Relaxed structures: CoAl(110) on LiCl(001) (rock salt structure)

The metal film is strained to fit the substrate, and the learned potential PET-MAD placed it. DFT then relaxed the substrate's upper half and the film's two nearest planes, with the rest of the film rigid.

The substrate's slab alone (20 Cl and 20 Li atoms), relaxed in r2SCAN+rVV10:
40
Lattice="3.592 7.184 0 -7.184 3.592 0 0 0 28.1282" pbc="T T F"
Cl -1.797 1.793 5.5
Cl -5.389 5.385 5.5
Cl -1.797 5.385 5.5
Cl 1.795 5.385 5.5
Cl -1.797 8.977 5.5
Li -3.594 3.589 5.667
Li -0.002 3.589 5.667
Li -3.594 7.181 5.667
Li -0.002 7.181 5.667
Li 3.59 7.181 5.667
Cl 0 0 8.105
Li -1.796 1.796 8.105
Cl -3.592 3.592 8.105
Cl 0 3.592 8.105
Li -5.388 5.388 8.105
Li -1.796 5.388 8.105
Li 1.796 5.388 8.105
Cl -3.592 7.184 8.105
Cl 0 7.184 8.105
Li -1.796 8.98 8.105
Cl -1.802 1.792 10.638
Cl -5.394 5.385 10.638
Cl -1.802 5.385 10.638
Cl 1.79 5.384 10.638
Cl -1.801 8.976 10.638
Li -3.598 3.588 10.696
Li -0.006 3.588 10.696
Li -3.598 7.18 10.696
Li -0.006 7.18 10.696
Li 3.586 7.18 10.696
Li -1.799 1.793 13.073
Li -5.391 5.385 13.073
Li -1.799 5.385 13.073
Li 1.793 5.385 13.073
Li -1.799 8.977 13.073
Cl -3.599 3.588 13.239
Cl -0.007 3.588 13.239
Cl -3.599 7.18 13.239
Cl -0.007 7.18 13.239
Cl 3.585 7.18 13.239

The strained film alone (24 Al and 24 Co atoms), relaxed in r2SCAN+rVV10:
48
Lattice="3.592 7.184 0 -7.184 3.592 0 0 0 28.1282" pbc="T T F"
Al -0.548 3.75 15.334
Al -2.942 4.947 15.334
Al -5.337 6.144 15.334
Al 1.248 7.342 15.334
Al -1.146 8.539 15.334
Al -3.541 9.736 15.334
Co -0.248 1.355 15.544
Co -2.643 2.552 15.544
Co -5.038 3.75 15.544
Co 1.548 4.947 15.544
Co -0.847 6.144 15.544
Co -3.242 7.342 15.544
Al -1.446 1.953 17.474
Al -3.84 3.151 17.474
Co 0.65 3.151 17.489
Al -6.235 4.348 17.474
Co -1.745 4.348 17.489
Co -4.14 5.545 17.489
Al 0.35 5.545 17.474
Al -2.044 6.743 17.474
Co 2.446 6.743 17.489
Al -4.439 7.94 17.474
Co 0.051 7.94 17.489
Co -2.344 9.137 17.489
Co -0.249 1.354 19.497
Co -2.643 2.552 19.497
Co -5.038 3.749 19.497
Al -0.548 3.749 19.497
Al -2.943 4.946 19.497
Co 1.547 4.946 19.497
Al -5.337 6.144 19.497
Co -0.847 6.144 19.497
Co -3.242 7.341 19.497
Al 1.248 7.341 19.497
Al -1.147 8.538 19.497
Al -3.542 9.736 19.497
Al -1.446 1.953 21.49
Al -3.841 3.15 21.49
Co 0.649 3.15 21.49
Al -6.235 4.348 21.49
Co -1.745 4.348 21.49
Co -4.14 5.545 21.49
Al 0.35 5.545 21.49
Al -2.045 6.742 21.49
Co 2.445 6.742 21.49
Al -4.439 7.94 21.49
Co 0.051 7.94 21.49
Co -2.344 9.137 21.49
